Relaxed structures from a DFT study of an O vacancy holding one H in amorphous In-Zn oxide (In:Zn = 2:1)

They can include metastable forms and reference structures, such as a clean host or a free molecule. Learned potentials proposed many of the starting structures, and made any amorphous part.

A periodic cell (HIn48O95Zn24, charge +1), relaxed in r2SCAN:
168
Lattice="13.0018 0 0 0 13.0018 0 0 0 13.0018" pbc="T T T"
O 7.536 10.083 0.009
O 3.917 4.041 0.081
O 6.825 12.994 0.061
O 6.757 5.22 0.153
In 8.826 4.758 0.3
O 4.667 7.346 0.37
Zn 2.636 2.744 0.669
Zn 12.581 3.904 0.652
O 7.803 2.909 0.912
O 2.203 6.192 1.007
In 5.677 3.365 1.052
Zn 0.305 6.686 1.228
O 4.268 1.654 1.268
O 9.82 12.128 1.292
In 2.944 8.24 1.368
O 10.939 3.161 1.511
Zn 5.955 6.329 1.508
Zn 10.117 10.225 1.575
In 10.795 1.119 1.738
O 12.152 10.556 1.665
O 0.081 0.773 1.778
In 7.804 12.294 1.825
O 4.751 9.488 1.886
Zn 4.57 11.383 2.007
O 12.782 5.139 2.147
O 9.214 5.178 2.322
O 0.991 8.132 2.485
O 10.349 8.581 2.545
O 3.085 12.393 2.596
O 8.76 1.076 2.705
O 2.251 3.102 2.669
O 4.953 4.85 2.654
In 2.88 5.197 2.708
O 6.987 7.431 2.691
Zn 12.587 12.182 2.83
O 6.277 2.574 3.023
In 8.324 3.175 3.021
O 6.081 12.173 3.026
In 3.413 1.376 3.227
Zn 0.581 2.015 3.225
In 11.138 4.515 3.235
O 3.566 7.311 3.18
In 12.295 9.111 3.174
In 8.996 7.082 3.305
In 5.331 8.333 3.567
O 11.366 0.493 3.77
O 8.578 11.229 3.775
Zn 6.149 0.936 3.949
O 0.299 10.876 4.047
In 2.265 11.667 4.327
In 9.428 0.041 4.422
O 9.928 3.165 4.429
O 12.693 3.295 4.427
In 1.917 7.907 4.444
O 3.036 9.736 4.445
O 1.667 0.8 4.459
In 5.568 3.911 4.507
O 7.552 4.464 4.569
O 2.301 5.709 4.732
O 10.446 5.993 4.669
O 4.603 1.789 4.935
O 8.845 8.29 4.98
In 6.639 11.338 5.04
O 12.805 8.341 5.077
H 5.313 6.922 5.218
Zn 9.473 10.064 5.19
O 7.403 0.376 5.323
O 5.813 9.312 5.348
In 0.914 4.502 5.612
In 11.368 2.283 5.746
O 4.608 11.894 5.663
In 9.118 4.628 5.938
Zn 11.383 7.149 5.925
O 11.001 11.011 5.902
In 12.986 10.318 6.091
O 9.875 0.923 6.283
In 3.907 9.991 6.344
O 4.989 4.493 6.382
In 4.025 6.343 6.404
In 7.397 8.244 6.405
O 1.661 11.643 6.42
O 2.741 8.043 6.479
O 7.953 10.512 6.481
Zn 4.546 0.627 6.574
In 1.47 0.809 6.561
O 1.729 2.943 6.599
O 12.981 6.002 6.74
O 10.906 3.945 6.979
O 7.953 6.168 7.001
O 12.445 0.968 7.202
In 7.931 1.169 7.22
In 10.875 12.42 7.428
O 8.021 3.305 7.514
O 10.575 7.719 7.571
In 1.188 7.383 7.832
O 0.241 9.241 7.812
O 6.016 0.496 7.907
O 3.071 1.055 7.949
O 2.665 5.543 7.938
In 6.396 4.911 7.966
In 2.847 3.387 8.281
O 5.258 6.926 8.261
O 4.667 10.184 8.278
O 8.948 12.555 8.328
In 12.067 5.014 8.41
O 7.779 8.646 8.434
Zn 8.068 10.784 8.367
In 9.015 6.89 8.798
O 4.977 3.551 8.927
Zn 12.523 1.906 9.04
In 11.56 8.882 9.047
O 11.465 11.167 8.98
Zn 5.436 11.856 9.022
O 0.424 3.625 9.152
In 9 3.627 9.517
O 10.324 5.286 9.52
O 2.387 8.077 9.46
In 5.775 1.778 9.602
In 3.661 6.41 9.615
O 12.71 6.822 9.562
In 6.058 8.764 9.578
Zn 3.247 9.799 9.609
O 10.673 2.095 9.682
O 7.617 5.34 9.69
Zn 9.468 0.585 9.858
O 7.826 1.844 9.893
O 6.897 10.88 9.933
O 0.482 0.587 10.142
In 2.626 0.635 10.055
O 2.304 11.378 10.127
In 0.186 11.459 10.066
O 2.771 2.798 10.333
O 10.063 8.039 10.332
O 4.707 0.116 10.367
O 12.894 9.424 10.675
O 4.525 9.101 10.934
Zn 1.074 4.007 11.022
O 4.848 5.545 10.991
O 2.097 5.787 11.11
In 1.089 7.649 11.106
Zn 4.351 3.654 11.167
Zn 6.686 5.991 11.345
In 11.178 6.301 11.299
O 7.02 7.932 11.343
O 8.913 12.861 11.504
Zn 11.048 2.702 11.603
O 9.205 3.406 11.696
Zn 7.441 11.558 11.692
O 5.739 2.269 11.799
O 12.068 4.421 11.791
In 8.906 8.583 12.059
O 2.572 0.341 12.247
In 7.861 1.728 12.151
In 2.493 11.157 12.284
O 0.321 11.639 12.25
Zn 10.415 12.097 12.413
O 10.414 10.066 12.521
In 4.757 0.416 12.604
In 0.45 0.744 12.639
O 11.316 0.949 12.553
Zn 3.548 5.887 12.563
O 9.548 6.599 12.598
O 12.556 7.468 12.617
O 0.964 2.818 12.741
O 1.862 9.19 12.776
In 5.593 9.187 12.777
In 12.53 9.679 12.782
O 4.463 11.303 12.966

A periodic cell (HIn48O95Zn24, charge +1), relaxed in HSE06:
168
Lattice="13.0018 0 0 0 13.0018 0 0 0 13.0018" pbc="T T T"
O 3.919 4.028 0.098
O 6.746 5.215 0.139
O 6.813 12.998 0.065
In 8.8 4.775 0.296
O 4.667 7.355 0.367
Zn 2.619 2.75 0.691
Zn 12.572 3.903 0.655
O 7.773 2.917 0.912
O 2.222 6.191 1.04
In 5.661 3.351 1.074
Zn 0.323 6.692 1.234
O 4.258 1.642 1.282
O 9.793 12.115 1.298
In 2.952 8.238 1.376
O 10.956 3.14 1.541
Zn 5.958 6.321 1.495
Zn 10.125 10.208 1.556
O 12.159 10.528 1.641
In 10.808 1.111 1.728
O 0.105 0.766 1.771
In 7.802 12.357 1.834
O 4.752 9.489 1.881
Zn 4.566 11.388 2.022
O 12.748 5.154 2.137
O 9.215 5.174 2.312
O 1.015 8.135 2.496
O 10.369 8.583 2.565
O 8.771 1.099 2.695
O 2.247 3.107 2.682
O 4.949 4.844 2.668
In 2.891 5.2 2.729
O 7.006 7.411 2.682
O 3.1 12.392 2.668
Zn 12.58 12.159 2.792
O 6.288 2.584 3.034
In 8.33 3.186 3.015
O 6.098 12.181 3.024
In 3.392 1.38 3.241
In 11.136 4.511 3.236
O 3.59 7.335 3.199
In 12.318 9.104 3.163
Zn 0.561 2.005 3.25
In 9.018 7.086 3.298
In 5.368 8.329 3.535
O 11.356 0.454 3.711
O 8.58 11.263 3.795
Zn 6.143 0.942 3.96
O 0.28 10.866 4.038
In 9.439 0.068 4.406
O 9.929 3.175 4.432
In 2.217 11.678 4.356
O 1.662 0.82 4.48
O 12.687 3.3 4.467
In 5.582 3.915 4.508
In 1.935 7.908 4.454
O 2.99 9.761 4.5
O 7.558 4.452 4.57
O 2.279 5.713 4.71
O 10.443 5.992 4.658
O 4.597 1.786 4.926
O 8.842 8.294 4.966
In 6.664 11.351 5.035
O 12.818 8.336 5.062
Zn 9.466 10.078 5.183
O 7.416 0.391 5.318
H 5.352 6.941 5.265
O 5.839 9.307 5.304
In 0.933 4.503 5.623
O 4.659 11.874 5.696
In 11.343 2.341 5.798
In 9.11 4.649 5.93
Zn 11.407 7.134 5.922
O 11.006 11 5.923
In 12.975 10.304 6.087
O 9.89 0.925 6.26
In 3.973 9.964 6.318
O 5.007 4.504 6.372
In 4.067 6.357 6.441
In 7.413 8.242 6.39
O 1.572 11.694 6.416
O 2.763 8.019 6.48
O 7.943 10.504 6.478
Zn 4.555 0.617 6.577
In 1.443 0.836 6.572
O 1.734 2.959 6.628
O -0.001 5.986 6.757
O 10.874 3.994 6.992
O 7.953 6.164 6.999
O 12.425 1.009 7.207
In 7.942 1.173 7.2
In 10.893 12.43 7.415
O 8.03 3.288 7.524
O 10.59 7.689 7.579
In 1.209 7.372 7.827
O 0.239 9.201 7.785
O 6.039 0.501 7.91
O 3.065 1.045 7.934
O 2.691 5.529 7.942
In 6.411 4.895 7.962
In 2.913 3.376 8.257
O 5.254 6.905 8.29
O 4.664 10.166 8.263
O 8.973 12.579 8.311
In 12.05 5.037 8.424
O 7.77 8.626 8.411
Zn 8.078 10.801 8.353
In 9.016 6.887 8.792
O 5.004 3.521 8.897
O 11.504 11.164 8.945
In 11.578 8.862 9.038
Zn 5.431 11.849 9.017
Zn 12.509 1.914 9.063
O 0.366 3.643 9.178
In 8.997 3.632 9.532
O 10.314 5.294 9.538
O 2.388 8.057 9.464
In 5.78 1.761 9.603
In 3.649 6.392 9.623
O 12.709 6.827 9.571
In 6.069 8.766 9.569
Zn 3.248 9.786 9.595
O 10.652 2.106 9.7
O 7.619 5.326 9.671
Zn 9.436 0.6 9.863
O 7.812 1.865 9.927
O 6.907 10.883 9.908
In 2.622 0.638 10.047
O 0.492 0.577 10.127
O 2.301 11.366 10.126
In 0.193 11.461 10.062
O 2.774 2.798 10.294
O 10.066 8.041 10.319
O 4.694 0.116 10.354
O 12.898 9.426 10.665
O 4.55 9.131 10.922
Zn 1.056 4.017 11.014
O 4.826 5.515 10.986
O 2.091 5.801 11.128
In 1.08 7.649 11.101
Zn 4.333 3.631 11.184
Zn 6.664 5.978 11.32
In 11.171 6.305 11.309
O 7.022 7.907 11.3
O 8.898 12.875 11.513
Zn 11.027 2.71 11.616
O 9.186 3.412 11.717
Zn 7.437 11.558 11.688
O 5.714 2.245 11.796
O 12.047 4.434 11.81
In 8.892 8.57 12.026
O 2.564 0.337 12.23
In 7.835 1.74 12.156
O 0.324 11.636 12.238
In 2.487 11.153 12.269
Zn 10.389 12.096 12.423
O 10.403 10.054 12.513
In 4.74 0.415 12.607
In 0.453 0.74 12.642
O 11.323 0.943 12.566
Zn 3.546 5.875 12.575
O 9.54 6.604 12.59
O 12.563 7.476 12.614
O 0.957 2.811 12.731
O 1.877 9.19 12.78
In 5.58 9.184 12.762
In 12.523 9.678 12.756
O 7.516 10.04 12.95
O 4.435 11.321 12.981

A periodic cell (HIn48O95Zn24, charge +1), relaxed in r2SCAN:
168
Lattice="13.0018 0 0 0 13.0018 0 0 0 13.0018" pbc="T T T"
O 6.824 0.001 0.03
O 7.543 10.092 0.017
O 3.889 3.977 0.056
O 6.83 5.254 0.107
In 8.868 4.723 0.274
O 4.663 7.396 0.347
Zn 2.625 2.672 0.645
Zn 12.544 3.87 0.602
O 7.766 2.898 0.897
In 5.681 3.41 1.047
O 2.264 6.172 1.109
O 4.335 1.643 1.286
Zn 0.37 6.678 1.299
O 9.785 12.129 1.287
Zn 6.046 6.435 1.416
In 2.977 8.204 1.441
O 10.873 3.147 1.463
Zn 10.078 10.216 1.566
In 10.762 1.114 1.705
O 12.107 10.55 1.684
O 0.015 0.743 1.752
In 7.784 12.359 1.813
O 4.741 9.515 1.939
O 12.666 5.128 2.032
Zn 4.582 11.427 2.017
O 9.228 5.18 2.295
O 5.059 5.013 2.388
O 1.004 8.216 2.46
O 3.039 12.388 2.538
O 2.176 3.002 2.575
O 10.301 8.583 2.561
O 8.726 1.116 2.694
O 6.987 7.514 2.712
In 2.939 5.105 2.802
Zn 12.513 12.172 2.828
In 8.295 3.232 3.013
O 6.082 12.248 3.027
O 6.238 2.713 3.121
In 3.379 1.37 3.231
Zn 0.533 1.982 3.197
In 11.131 4.492 3.223
In 12.249 9.089 3.18
In 8.975 7.043 3.335
O 3.636 7.243 3.332
In 5.325 8.385 3.6
O 11.34 0.511 3.764
O 8.579 11.292 3.828
Zn 6.124 1.059 3.996
O 0.217 10.875 4.073
In 2.187 11.609 4.218
In 9.412 0.14 4.43
O 1.585 0.73 4.432
O 9.883 3.149 4.442
O 12.656 3.259 4.408
H 3.715 4.135 4.422
In 5.563 4.292 4.374
O 1.698 5.814 4.358
In 1.878 7.894 4.432
O 3.058 9.719 4.416
O 7.598 4.685 4.483
O 10.472 5.98 4.673
O 4.502 1.529 4.967
O 8.831 8.282 4.989
In 6.693 11.487 5.015
O 12.767 8.351 5.084
Zn 9.436 10.061 5.185
O 7.426 0.476 5.338
In 0.88 4.497 5.594
O 5.455 8.393 5.702
O 4.745 11.724 5.696
In 11.373 2.278 5.758
In 9.136 4.64 5.926
Zn 11.406 7.122 5.949
O 10.969 10.95 5.965
In 12.974 10.275 6.113
O 9.892 0.929 6.332
O 5.323 5.157 6.255
In 3.716 10.052 6.41
O 7.746 10.393 6.418
O 1.78 11.526 6.371
In 1.507 0.788 6.515
O 2.636 8.078 6.499
In 7.437 8.166 6.464
Zn 4.535 0.499 6.596
O 1.748 2.95 6.565
In 4.217 6.768 6.671
O 12.987 5.98 6.801
O 10.927 3.933 6.99
O 8.063 6.17 7.067
O 12.493 0.927 7.19
In 7.935 1.186 7.278
In 10.896 12.409 7.438
O 8.045 3.333 7.467
O 10.619 7.729 7.596
O 6.014 0.452 7.901
O 3.043 0.981 7.939
In 1.172 7.347 7.906
O 0.269 9.246 7.856
In 6.471 4.917 7.982
O 2.749 5.606 7.97
In 2.804 3.428 8.27
O 4.607 10.194 8.298
Zn 8.052 10.734 8.328
O 8.935 12.475 8.286
In 12.081 4.985 8.441
O 5.312 7.042 8.489
O 7.849 8.674 8.476
O 4.985 3.512 8.672
In 9.073 6.897 8.842
Zn 12.55 1.875 9.025
O 11.474 11.181 9.017
Zn 5.415 11.844 9.026
O 0.476 3.598 9.14
In 11.575 8.9 9.075
In 5.736 1.793 9.548
In 9.032 3.607 9.482
O 10.346 5.269 9.54
O 2.392 8.069 9.513
O 10.679 2.045 9.632
O 12.739 6.796 9.617
In 6.085 8.801 9.616
O 7.652 5.315 9.7
In 3.656 6.405 9.731
Zn 3.245 9.796 9.661
Zn 9.459 0.534 9.816
O 7.824 1.818 9.764
O 6.887 10.887 9.924
In 2.624 0.616 10.054
In 0.193 11.448 10.11
O 0.481 0.581 10.176
O 2.302 11.378 10.168
O 2.823 2.781 10.29
O 4.702 0.123 10.362
O 10.104 8.036 10.364
O 12.898 9.417 10.712
Zn 1.075 3.997 11.033
O 4.88 5.468 11.013
O 4.539 9.141 10.967
Zn 4.34 3.616 11.189
O 2.105 5.773 11.185
In 1.113 7.658 11.173
Zn 6.716 5.992 11.32
In 11.223 6.3 11.323
O 7.039 7.935 11.356
O 8.898 12.859 11.474
Zn 11.046 2.652 11.561
O 5.762 2.269 11.723
O 9.199 3.351 11.661
O 12.058 4.377 11.732
Zn 7.435 11.55 11.681
In 7.846 1.725 12.111
In 8.918 8.563 12.078
O 2.581 0.353 12.263
In 2.505 11.153 12.329
O 0.342 11.618 12.29
Zn 10.389 12.078 12.399
O 11.296 0.913 12.519
O 10.416 10.061 12.526
In 4.763 0.432 12.593
In 0.433 0.725 12.628
Zn 3.57 5.848 12.645
O 9.581 6.579 12.595
O 0.945 2.79 12.699
O 12.585 7.457 12.665
O 1.894 9.175 12.809
In 5.591 9.233 12.792
In 12.54 9.663 12.822
O 4.485 11.314 12.989

A periodic cell (HIn48O95Zn24, charge +1), relaxed in HSE06:
168
Lattice="13.0018 0 0 0 13.0018 0 0 0 13.0018" pbc="T T T"
O 6.807 0.007 0.03
O 4.448 11.317 0.028
O 3.89 3.974 0.076
O 6.821 5.238 0.067
In 8.839 4.746 0.268
O 4.661 7.422 0.34
Zn 12.546 3.875 0.618
Zn 2.605 2.692 0.674
O 7.734 2.906 0.897
In 5.659 3.391 1.071
O 2.281 6.179 1.133
O 4.311 1.63 1.302
Zn 0.383 6.685 1.296
O 9.755 12.123 1.29
Zn 6.051 6.418 1.364
In 2.98 8.211 1.45
O 10.905 3.128 1.499
Zn 10.091 10.211 1.555
O 12.118 10.53 1.649
O 0.052 0.744 1.735
In 10.788 1.105 1.694
In 7.779 12.435 1.814
O 12.653 5.149 2.042
O 4.749 9.506 1.976
Zn 4.564 11.418 2.067
O 9.235 5.174 2.281
O 5.063 5.022 2.388
O 1.026 8.208 2.476
O 2.174 3.021 2.601
O 10.333 8.599 2.588
O 8.746 1.146 2.683
O 7.035 7.478 2.654
O 3.048 12.374 2.653
In 2.954 5.117 2.815
Zn 12.543 12.157 2.783
In 8.303 3.24 3.006
O 6.105 12.254 3.025
O 6.249 2.717 3.124
Zn 0.507 1.98 3.222
In 11.131 4.49 3.224
In 12.286 9.101 3.168
In 3.343 1.371 3.253
In 9.016 7.054 3.312
O 3.644 7.272 3.339
In 5.394 8.303 3.549
O 11.343 0.478 3.696
O 8.594 11.327 3.847
Zn 6.106 1.065 4.002
O 0.206 10.868 4.056
In 2.147 11.642 4.319
In 9.438 0.165 4.406
O 9.885 3.169 4.449
H 3.745 4.124 4.433
In 5.579 4.292 4.36
O 1.761 5.81 4.399
O 1.566 0.777 4.456
O 12.64 3.273 4.451
O 7.602 4.671 4.477
In 1.886 7.894 4.451
O 2.968 9.746 4.515
O 10.47 5.99 4.66
O 8.779 8.295 4.947
O 4.485 1.49 4.966
In 6.735 11.522 5.008
O 12.781 8.353 5.073
Zn 9.429 10.064 5.174
O 7.443 0.502 5.322
In 0.897 4.499 5.598
O 5.476 8.358 5.66
O 4.795 11.68 5.717
In 11.341 2.346 5.818
In 9.127 4.668 5.912
Zn 11.438 7.114 5.946
O 10.96 10.942 5.982
In 12.955 10.281 6.111
O 9.9 0.932 6.3
O 5.364 5.135 6.253
In 3.93 9.902 6.351
O 7.732 10.387 6.411
O 1.59 11.659 6.399
In 1.448 0.824 6.538
O 2.687 8.015 6.509
In 7.453 8.159 6.461
Zn 4.521 0.469 6.604
O 1.737 2.971 6.6
In 4.216 6.685 6.699
O 0.008 5.966 6.814
O 10.889 3.994 7.009
O 8.065 6.168 7.064
O 12.443 0.996 7.214
In 7.938 1.189 7.25
In 10.907 12.423 7.422
O 8.06 3.312 7.473
O 10.625 7.709 7.594
O 0.262 9.201 7.82
O 6.03 0.452 7.897
O 3.029 0.984 7.931
In 1.189 7.341 7.902
In 6.498 4.872 7.971
O 2.767 5.567 7.993
In 2.847 3.4 8.267
O 4.63 10.166 8.282
Zn 8.059 10.749 8.306
O 8.954 12.506 8.27
In 12.073 5.009 8.456
O 5.289 7.043 8.497
O 7.847 8.659 8.458
O 5.009 3.479 8.652
In 9.078 6.895 8.835
O 11.513 11.179 8.972
Zn 5.422 11.833 9.026
Zn 12.532 1.89 9.063
In 11.591 8.884 9.058
O 0.429 3.616 9.171
In 5.734 1.771 9.549
In 9.036 3.611 9.5
O 2.394 8.052 9.517
O 10.341 5.279 9.558
O 12.741 6.802 9.618
In 6.094 8.799 9.608
Zn 3.248 9.785 9.626
O 10.656 2.063 9.661
O 7.655 5.297 9.672
In 3.645 6.39 9.735
Zn 9.421 0.557 9.821
O 7.805 1.847 9.805
O 6.909 10.888 9.898
In 2.626 0.608 10.043
In 0.199 11.451 10.094
O 0.491 0.574 10.169
O 2.299 11.363 10.155
O 2.83 2.768 10.269
O 10.111 8.038 10.349
O 4.695 0.111 10.352
O 12.899 9.421 10.694
Zn 1.052 4.014 11.038
O 4.855 5.45 11.008
O 4.565 9.204 10.954
Zn 4.322 3.599 11.211
O 2.097 5.791 11.2
In 1.107 7.664 11.168
Zn 6.695 5.978 11.28
In 11.216 6.308 11.333
O 7.046 7.905 11.3
O 8.882 12.882 11.485
Zn 11.024 2.665 11.59
O 5.728 2.239 11.721
O 9.181 3.362 11.686
Zn 7.436 11.553 11.672
O 12.038 4.396 11.765
In 8.9 8.555 12.04
In 7.813 1.745 12.111
O 2.578 0.331 12.244
In 2.501 11.137 12.301
O 0.344 11.614 12.266
Zn 10.361 12.083 12.409
O 11.306 0.909 12.531
O 10.395 10.054 12.517
In 4.741 0.423 12.606
In 0.442 0.72 12.62
O 9.573 6.593 12.59
O 0.941 2.786 12.695
Zn 3.563 5.846 12.653
O 12.588 7.47 12.657
O 1.907 9.171 12.806
In 5.564 9.256 12.785
In 12.521 9.669 12.786
O 7.517 10.051 12.951

A periodic cell (HIn48O95Zn24, charge +1), relaxed in r2SCAN:
168
Lattice="13.0018 0 0 0 13.0018 0 0 0 13.0018" pbc="T T T"
O 3.931 4.054 0.129
O 6.787 5.236 0.236
In 8.859 4.708 0.281
O 4.724 7.332 0.41
Zn 12.581 3.905 0.63
Zn 2.657 2.763 0.722
O 7.834 2.856 0.873
In 5.72 3.39 1.038
O 2.272 6.226 1.107
O 4.31 1.66 1.237
O 9.863 12.287 1.181
Zn 0.366 6.701 1.265
In 3.009 8.255 1.427
O 10.914 3.184 1.465
Zn 6.004 6.385 1.627
In 10.803 1.155 1.72
Zn 10.068 10.35 1.744
O 12.122 10.591 1.705
In 7.837 12.358 1.713
O 0.088 0.802 1.79
O 4.697 9.575 1.76
Zn 4.609 11.48 1.867
O 12.793 5.135 2.115
O 9.219 5.157 2.308
O 10.402 8.513 2.438
O 1.05 8.164 2.522
O 3.107 12.438 2.532
O 2.348 3.121 2.727
O 5.013 4.879 2.676
O 8.727 1.062 2.768
In 2.973 5.249 2.793
O 7.018 7.492 2.821
Zn 12.553 12.209 2.831
O 6.109 12.267 2.888
O 6.299 2.591 2.995
In 8.357 3.178 2.994
In 3.535 1.387 3.229
Zn 0.676 2.039 3.205
In 11.166 4.508 3.215
In 12.293 9.088 3.154
In 9.059 7.072 3.257
O 3.746 7.437 3.31
O 8.913 11.115 3.419
In 5.456 8.724 3.591
O 11.376 0.535 3.791
Zn 6.317 0.956 3.927
O 0.263 10.91 4.067
In 2.231 11.701 4.227
O 9.971 3.136 4.379
O 12.735 3.289 4.388
In 9.451 12.921 4.385
O 1.739 0.801 4.467
In 5.618 3.926 4.5
In 1.969 7.949 4.47
O 7.607 4.41 4.589
O 2.994 9.81 4.576
O 10.476 5.921 4.667
O 2.304 5.775 4.759
O 4.716 1.839 4.946
In 6.274 11.185 4.886
O 9.17 8.211 5.022
O 12.761 8.346 5.068
Zn 9.323 10.097 5.054
O 7.388 0.078 5.277
In 11.389 2.198 5.641
In 0.89 4.54 5.588
O 4.376 11.952 5.669
O 5.611 7.904 5.807
In 9.184 4.529 5.941
Zn 11.275 7.203 5.898
O 10.872 11.023 5.877
In 12.851 10.292 6.066
O 9.837 0.894 6.228
O 5.126 4.846 6.252
H 5.336 8.672 6.333
O 7.678 10.277 6.298
In 7.699 8.03 6.41
In 1.466 0.844 6.548
O 1.567 11.611 6.465
Zn 4.519 0.695 6.562
O 1.746 2.984 6.567
In 4.006 6.495 6.564
O 2.662 8.101 6.555
In 3.301 10.322 6.61
O 12.954 6.004 6.749
O 10.96 3.836 6.965
O 12.44 0.941 7.15
In 7.886 1.082 7.12
O 8.088 6.043 7.077
In 10.85 12.423 7.417
O 8.002 3.22 7.48
O 10.558 7.693 7.621
O 0.202 9.26 7.811
O 5.986 0.493 7.862
O 3.027 1.055 7.944
In 1.123 7.373 7.889
In 6.407 4.911 7.977
O 2.651 5.585 8.023
O 4.568 10.214 8.242
Zn 7.985 10.694 8.2
O 8.87 12.449 8.223
In 2.753 3.427 8.319
In 12.065 4.979 8.388
O 5.26 6.913 8.409
O 7.858 8.602 8.435
O 4.94 3.53 8.743
In 9.048 6.83 8.914
Zn 12.503 1.886 8.999
O 11.445 11.186 8.978
Zn 5.412 11.858 8.99
O 0.446 3.6 9.147
In 11.531 8.894 9.069
In 5.752 1.817 9.54
In 9 3.562 9.465
O 10.347 5.216 9.534
O 2.345 8.095 9.497
O 10.645 2.019 9.614
O 12.713 6.799 9.597
In 6.117 8.687 9.568
O 7.619 5.279 9.72
In 3.643 6.447 9.729
Zn 3.28 9.779 9.706
Zn 9.411 0.508 9.753
O 6.854 10.826 9.84
O 7.803 1.794 9.862
In 2.611 0.629 10.043
O 0.481 0.577 10.096
O 2.295 11.359 10.141
In 0.174 11.456 10.072
O 4.695 0.148 10.311
O 2.777 2.804 10.349
O 10.098 8.015 10.391
O 12.85 9.435 10.703
O 4.553 8.954 10.906
Zn 1.081 4.015 11.045
O 4.863 5.481 11.016
Zn 4.317 3.633 11.222
O 2.099 5.811 11.202
In 1.084 7.684 11.161
In 11.218 6.279 11.317
O 7.077 7.884 11.34
Zn 6.69 5.953 11.399
O 8.936 12.797 11.417
Zn 11.055 2.673 11.536
O 9.217 3.37 11.648
Zn 7.451 11.518 11.596
O 5.739 2.295 11.743
O 12.093 4.386 11.759
In 7.873 1.703 12.081
In 8.936 8.562 12.125
O 2.558 0.352 12.23
In 2.458 11.17 12.315
O 0.294 11.647 12.265
Zn 10.455 12.104 12.35
In 4.761 0.451 12.536
O 11.361 0.976 12.5
In 0.464 0.765 12.648
Zn 3.591 5.896 12.628
O 9.575 6.55 12.599
O 10.382 10.076 12.602
O 12.566 7.469 12.663
In 5.6 9.169 12.745
O 1 2.833 12.773
O 1.868 9.189 12.803
In 12.473 9.688 12.818
O 4.471 11.342 12.842
O 6.834 12.994 12.949
O 7.519 10.085 12.96
